Relaxed structures: Rb2NbBr4I2

One point defect at a time was put into Rb2NbBr4I2: Rb vacancy; I vacancy. The perfect cell has 36 atoms. Its lattice was held, and the atoms relaxed.

A neutral Rb vacancy in Rb2NbBr4I2 (I4/mmm), 36-atom cell, relaxed in r2SCAN:
{"group": "I-42m", "cell": {"a": 10.843, "c": 22.4}, "sites": [["Br", "16j", 0.0133, 0.2471, 0.6236], ["Br", "16j", 0.0147, 0.2544, 0.1267], ["I", "8i", 0.246, 0.246, 0.9991], ["I", "8i", 0.2479, 0.2479, 0.7499], ["Nb", "8i", 0.2486, 0.2486, 0.1228], ["Rb", "2b", 0, 0, 0.5], ["Rb", "4c", 0, 0.5, 0], ["Rb", "4d", 0, 0.5, 0.25], ["Rb", "4e", 0, 0, 0.2497]]}

A neutral Rb vacancy in Rb2NbBr4I2 (I4/mmm), 36-atom cell, relaxed in PBEsol:
{"group": "I-42m", "cell": {"a": 10.669, "c": 21.838}, "sites": [["Br", "16j", 0.0117, 0.2476, 0.6232], ["Br", "16j", 0.0119, 0.2539, 0.1266], ["I", "8i", 0.2451, 0.2451, 0.9967], ["I", "8i", 0.248, 0.248, 0.7513], ["Nb", "8i", 0.2479, 0.2479, 0.1223], ["Rb", "2b", 0, 0, 0.5], ["Rb", "4c", 0, 0.5, 0], ["Rb", "4d", 0, 0.5, 0.25], ["Rb", "4e", 0, 0, 0.2521]]}

A neutral I vacancy in Rb2NbBr4I2 (I4/mmm), 36-atom cell, relaxed in r2SCAN:
{"group": "I4mm", "cell": {"a": 10.843, "c": 22.4}, "sites": [["Br", "8d", 0, 0.2304, 0.5102], ["Br", "8d", 0, 0.2376, 0.9988], ["Br", "8d", 0, 0.2609, 0.7468], ["Br", "8d", 0, 0.2616, 0.251], ["I", "2a", 0, 0, 0.125], ["I", "2a", 0, 0, 0.3704], ["I", "2a", 0, 0, 0.8724], ["I", "4b", 0, 0.5, 0.1243], ["I", "4b", 0, 0.5, 0.3763], ["Nb", "2a", 0, 0, 0.4888], ["Nb", "2a", 0, 0, 0.9985], ["Nb", "4b", 0, 0.5, 0.2504], ["Rb", "8c", 0.2419, 0.2419, 0.127], ["Rb", "8c", 0.2427, 0.2427, 0.8702]]}

A neutral I vacancy in Rb2NbBr4I2 (I4/mmm), 36-atom cell, relaxed in PBEsol:
{"group": "I4mm", "cell": {"a": 10.669, "c": 21.838}, "sites": [["Br", "8d", 0, 0.2319, 0.5086], ["Br", "8d", 0, 0.2398, 0.999], ["Br", "8d", 0, 0.259, 0.7467], ["Br", "8d", 0, 0.2596, 0.2515], ["I", "2a", 0, 0, 0.127], ["I", "2a", 0, 0, 0.3658], ["I", "2a", 0, 0, 0.8708], ["I", "4b", 0, 0.5, 0.1228], ["I", "4b", 0, 0.5, 0.3785], ["Nb", "2a", 0, 0, 0.4858], ["Nb", "2a", 0, 0, 0.9988], ["Nb", "4b", 0, 0.5, 0.2509], ["Rb", "8c", 0.2421, 0.2421, 0.1276], ["Rb", "8c", 0.2423, 0.2423, 0.8715]]}
